Relaxed structures: P-4m2 CdZnTe2(100) [zincblende (110)] on P63mc BeO(10-10)

3 cells of CdZnTe2(100) on 7 of BeO(10-10), with [010] along [0001]; the film is strained by −1.5% and −1.7% in the plane and +1.5% along its normal. The learned potential PET-MAD placed the film on the substrate, for up to three pairs of terminations. DFT then relaxed up to 6 Å on each side of the interface, with the rest of the substrate held and the rest of the film rigid, and the same atoms of each slab alone.

The strained slab of P-4m2 CdZnTe2(100) [zincblende (110)] alone (15 Cd, 30 Te and 15 Zn atoms), relaxed in r2SCAN+rVV10:
60
Lattice="0 4.3662 0 -18.8208 0 0 0 0 34.56" pbc="T T F"
Te -16.241 2.595 6.943
Te -9.967 2.595 6.944
Te -3.694 2.595 6.943
Cd -14.776 0.412 7.691
Cd -8.503 0.412 7.69
Cd -2.229 0.412 7.69
Zn -17.415 2.593 9.279
Zn -11.142 2.593 9.28
Zn -4.868 2.593 9.28
Te -12.635 0.41 9.396
Te -6.361 0.41 9.396
Te -0.088 0.41 9.396
Cd -14.313 0.404 11.643
Cd -8.039 0.404 11.643
Cd -1.765 0.404 11.643
Te -16.052 2.587 11.59
Te -9.778 2.587 11.59
Te -3.505 2.587 11.59
Te -12.625 0.399 13.858
Te -6.352 0.399 13.858
Te -0.078 0.399 13.858
Zn -17.432 2.582 13.858
Zn -11.158 2.582 13.858
Zn -4.884 2.582 13.858
Cd -14.286 0.396 16.107
Cd -8.013 0.396 16.107
Cd -1.739 0.396 16.107
Te -16.022 2.579 16.106
Te -9.748 2.579 16.106
Te -3.475 2.579 16.106
Te -12.625 0.399 18.354
Te -6.352 0.399 18.354
Te -0.078 0.399 18.354
Zn -17.432 2.582 18.355
Zn -11.158 2.582 18.355
Zn -4.884 2.582 18.355
Cd -14.286 0.396 20.604
Cd -8.013 0.396 20.604
Cd -1.739 0.396 20.604
Te -16.022 2.579 20.603
Te -9.748 2.579 20.603
Te -3.475 2.579 20.603
Te -12.625 0.399 22.851
Te -6.352 0.399 22.851
Te -0.078 0.399 22.851
Zn -17.432 2.582 22.852
Zn -11.158 2.582 22.852
Zn -4.884 2.582 22.852
Te -15.947 2.59 25.018
Te -9.674 2.59 25.018
Te -3.4 2.59 25.018
Cd -14.183 0.407 25.221
Cd -7.909 0.407 25.221
Cd -1.635 0.407 25.221
Zn -17.837 2.594 26.786
Zn -11.564 2.594 26.786
Zn -5.29 2.594 26.786
Te -12.703 0.412 27.604
Te -6.429 0.412 27.604
Te -0.155 0.412 27.604

The interface (98 Be, 15 Cd, 98 O, 30 Te and 15 Zn atoms), relaxed in r2SCAN+rVV10:
256
Lattice="0 4.3662 0 -18.8208 0 0 0 0 50.4" pbc="T T F"
O -16.133 2.743 6.62
O -13.445 2.743 6.62
O -10.756 2.743 6.62
O -8.067 2.743 6.62
O -5.379 2.743 6.62
O -2.69 2.743 6.62
O -0.001 2.743 6.62
Be -16.134 4.226 6.843
Be -13.445 4.226 6.843
Be -10.756 4.226 6.843
Be -8.068 4.226 6.843
Be -5.379 4.226 6.843
Be -2.69 4.226 6.843
Be -0.002 4.226 6.843
O -17.478 0.538 7.32
O -14.79 0.538 7.32
O -12.101 0.538 7.32
O -9.412 0.538 7.32
O -6.724 0.538 7.32
O -4.035 0.538 7.32
O -1.346 0.538 7.32
Be -17.477 2.197 7.254
Be -14.789 2.197 7.254
Be -12.1 2.197 7.254
Be -9.411 2.197 7.254
Be -6.723 2.197 7.254
Be -4.034 2.197 7.254
Be -1.345 2.197 7.254
O -17.478 2.722 8.913
O -14.789 2.722 8.913
O -12.1 2.722 8.913
O -9.412 2.722 8.913
O -6.723 2.722 8.913
O -4.034 2.722 8.913
O -1.345 2.722 8.913
Be -17.477 4.351 8.944
Be -14.788 4.351 8.944
Be -12.099 4.351 8.944
Be -9.41 4.351 8.944
Be -6.722 4.351 8.944
Be -4.033 4.351 8.944
Be -1.344 4.351 8.944
O -16.132 0.537 9.671
O -13.444 0.537 9.671
O -10.755 0.537 9.671
O -8.066 0.537 9.671
O -5.377 0.537 9.671
O -2.689 0.537 9.671
O 0 0.537 9.671
Be -16.133 2.193 9.665
Be -13.444 2.193 9.665
Be -10.755 2.193 9.665
Be -8.066 2.193 9.665
Be -5.378 2.193 9.665
Be -2.689 2.193 9.665
Be -0.001 2.193 9.665
Be -16.132 0 11.226
Be -13.444 0 11.226
Be -10.755 0 11.226
Be -8.066 0 11.226
Be -5.377 0 11.226
Be -2.689 0 11.226
Be 0 0 11.226
O -16.132 2.716 11.226
O -13.444 2.716 11.226
O -10.755 2.716 11.226
O -8.066 2.716 11.226
O -5.377 2.716 11.226
O -2.689 2.716 11.226
O 0 2.716 11.226
O -17.477 0.533 12.002
O -14.788 0.533 12.002
O -12.099 0.533 12.002
O -9.41 0.533 12.002
O -6.722 0.533 12.002
O -4.033 0.533 12.002
O -1.344 0.533 12.002
Be -17.477 2.183 12.002
Be -14.788 2.183 12.002
Be -12.099 2.183 12.002
Be -9.41 2.183 12.002
Be -6.722 2.183 12.002
Be -4.033 2.183 12.002
Be -1.344 2.183 12.002
Be -17.477 0 13.554
Be -14.788 0 13.554
Be -12.099 0 13.554
Be -9.41 0 13.554
Be -6.722 0 13.554
Be -4.033 0 13.554
Be -1.344 0 13.554
O -17.477 2.716 13.554
O -14.788 2.716 13.554
O -12.099 2.716 13.554
O -9.41 2.716 13.554
O -6.722 2.716 13.554
O -4.033 2.716 13.554
O -1.344 2.716 13.554
O -16.132 0.533 14.33
O -13.443 0.533 14.33
O -10.755 0.533 14.33
O -8.066 0.533 14.33
O -5.377 0.533 14.33
O -2.689 0.533 14.33
O 0 0.533 14.33
Be -16.132 2.183 14.33
Be -13.443 2.183 14.33
Be -10.755 2.183 14.33
Be -8.066 2.183 14.33
Be -5.377 2.183 14.33
Be -2.689 2.183 14.33
Be 0 2.183 14.33
Be -16.132 0 15.883
Be -13.443 0 15.883
Be -10.755 0 15.883
Be -8.066 0 15.883
Be -5.377 0 15.883
Be -2.689 0 15.883
Be 0 0 15.883
O -16.132 2.716 15.883
O -13.443 2.716 15.883
O -10.755 2.716 15.883
O -8.066 2.716 15.883
O -5.377 2.716 15.883
O -2.689 2.716 15.883
O 0 2.716 15.883
O -17.477 0.533 16.659
O -14.788 0.533 16.659
O -12.099 0.533 16.659
O -9.41 0.533 16.659
O -6.722 0.533 16.659
O -4.033 0.533 16.659
O -1.344 0.533 16.659
Be -17.477 2.183 16.659
Be -14.788 2.183 16.659
Be -12.099 2.183 16.659
Be -9.41 2.183 16.659
Be -6.722 2.183 16.659
Be -4.033 2.183 16.659
Be -1.344 2.183 16.659
Be -17.473 0.005 18.22
Be -14.791 0.01 18.229
Be -12.097 0.005 18.215
Be -9.408 0.007 18.216
Be -6.727 0.009 18.219
Be -4.031 0.004 18.216
Be -1.355 0.011 18.234
O -17.467 2.715 18.219
O -14.795 2.718 18.215
O -12.095 2.717 18.207
O -9.418 2.717 18.214
O -6.721 2.719 18.208
O -4.027 2.716 18.215
O -1.35 2.718 18.22
Be -13.446 2.173 18.944
Be -10.757 2.171 18.946
O -18.808 0.536 18.98
O -16.144 0.536 19.009
O -13.434 0.536 18.976
O -10.763 0.536 18.99
O -8.077 0.537 18.957
O -5.362 0.536 18.971
O -2.711 0.535 19.008
Be -16.123 2.173 18.976
Be -8.059 2.17 18.958
Be -5.385 2.174 18.952
Be -2.687 2.173 18.978
Be -0.005 2.175 18.954
O -18.804 2.721 20.519
O -13.427 2.721 20.495
O -8.083 2.722 20.535
O -5.37 2.723 20.53
Be -13.455 0.009 20.59
Be -10.723 0.012 20.613
Be -8.069 0.009 20.61
Be -5.413 0.008 20.569
Be -0.031 0.009 20.585
O -16.123 2.721 20.623
O -10.758 2.721 20.588
O -2.706 2.718 20.606
Be -16.102 0.012 20.651
Be -2.69 0.006 20.666
Be -17.483 2.085 21.079
Be -12.112 2.092 21.104
Be -9.395 2.053 21.061
Be -4.056 2.072 21.071
O -14.77 0.562 21.249
O -6.725 0.562 21.181
O -1.346 0.558 21.222
Be -14.738 2.089 21.224
Be -6.745 2.098 21.209
Be -1.333 2.094 21.245
O -12.076 0.557 21.323
O -9.411 0.565 21.28
O -17.484 0.566 21.381
O -4.085 0.568 21.418
Zn -5.052 0.475 23.448
Zn -12.111 0.431 23.477
Zn -17.997 0.454 23.462
Te -13.49 2.627 23.622
Te -0.568 2.648 23.625
Te -6.458 2.668 23.625
Te -10.211 0.428 25.466
Cd -8.441 2.608 25.635
Te -16.475 0.428 25.712
Te -3.752 0.436 25.802
Cd -2.09 2.616 25.956
Cd -14.812 2.609 26.07
Zn -11.433 0.435 27.867
Te -6.794 2.62 27.934
Zn -17.787 0.437 27.979
Zn -5.295 0.438 27.966
Te -12.91 2.618 28.046
Te -0.382 2.62 28.094
Te -16.399 0.434 30.229
Te -10.125 0.434 30.229
Te -3.852 0.434 30.229
Cd -14.663 2.616 30.23
Cd -8.39 2.616 30.23
Cd -2.116 2.616 30.23
Zn -17.809 0.436 32.478
Zn -11.535 0.436 32.478
Zn -5.262 0.436 32.478
Te -13.002 2.619 32.477
Te -6.729 2.619 32.477
Te -0.455 2.619 32.477
Te -16.399 0.434 34.726
Te -10.125 0.434 34.726
Te -3.852 0.434 34.726
Cd -14.663 2.616 34.726
Cd -8.39 2.616 34.726
Cd -2.116 2.616 34.726
Zn -17.809 0.436 36.975
Zn -11.535 0.436 36.975
Zn -5.262 0.436 36.975
Te -13.002 2.619 36.974
Te -6.729 2.619 36.974
Te -0.455 2.619 36.974
Te -16.399 0.434 39.222
Te -10.125 0.434 39.222
Te -3.852 0.434 39.222
Cd -14.663 2.616 39.223
Cd -8.39 2.616 39.223
Cd -2.116 2.616 39.223
Te -12.973 2.626 41.445
Te -6.699 2.626 41.445
Te -0.425 2.626 41.445
Zn -17.753 0.443 41.525
Zn -11.479 0.443 41.525
Zn -5.205 0.443 41.525
Cd -15.126 2.628 43.143
Cd -8.852 2.628 43.143
Cd -2.579 2.628 43.143
Te -16.605 0.444 43.872
Te -10.332 0.444 43.872
Te -4.058 0.444 43.872

The strained slab of P-4m2 CdZnTe2(100) [zincblende (110)] alone (15 Cd, 30 Te and 15 Zn atoms), relaxed in r2SCAN+rVV10:
60
Lattice="0 4.3662 0 -18.8208 0 0 0 0 34.56" pbc="T T F"
Te -13.148 2.625 6.953
Te -6.871 2.631 6.955
Te -0.599 2.626 6.954
Zn -18.29 0.442 7.794
Zn -12.019 0.441 7.792
Zn -5.744 0.448 7.791
Cd -14.662 2.621 9.312
Cd -8.389 2.622 9.309
Cd -2.115 2.623 9.309
Te -16.414 0.439 9.571
Te -10.142 0.439 9.569
Te -3.868 0.439 9.569
Te -13.085 2.615 11.678
Te -6.813 2.615 11.677
Te -0.537 2.613 11.677
Zn -17.887 0.431 11.77
Zn -11.612 0.431 11.77
Zn -5.339 0.43 11.77
Te -16.443 0.426 13.964
Te -10.169 0.426 13.964
Te -3.896 0.426 13.964
Cd -14.707 2.608 13.965
Cd -8.434 2.608 13.965
Cd -2.16 2.608 13.965
Zn -17.853 0.428 16.213
Zn -11.579 0.428 16.213
Zn -5.306 0.428 16.213
Te -13.046 2.611 16.212
Te -6.773 2.611 16.212
Te -0.499 2.611 16.212
Te -16.443 0.426 18.461
Te -10.169 0.426 18.461
Te -3.896 0.426 18.461
Cd -14.707 2.608 18.461
Cd -8.434 2.608 18.461
Cd -2.16 2.608 18.461
Zn -17.853 0.428 20.71
Zn -11.579 0.428 20.71
Zn -5.306 0.428 20.71
Te -13.046 2.611 20.709
Te -6.773 2.611 20.709
Te -0.499 2.611 20.709
Te -16.443 0.426 22.957
Te -10.169 0.426 22.957
Te -3.896 0.426 22.957
Cd -14.707 2.608 22.958
Cd -8.434 2.608 22.958
Cd -2.16 2.608 22.958
Te -13.017 2.618 25.18
Te -6.743 2.618 25.18
Te -0.469 2.618 25.18
Zn -17.797 0.434 25.259
Zn -11.523 0.434 25.259
Zn -5.25 0.434 25.259
Cd -15.17 2.62 26.878
Cd -8.896 2.62 26.878
Cd -2.623 2.62 26.878
Te -16.65 0.436 27.607
Te -10.376 0.436 27.607
Te -4.102 0.436 27.607
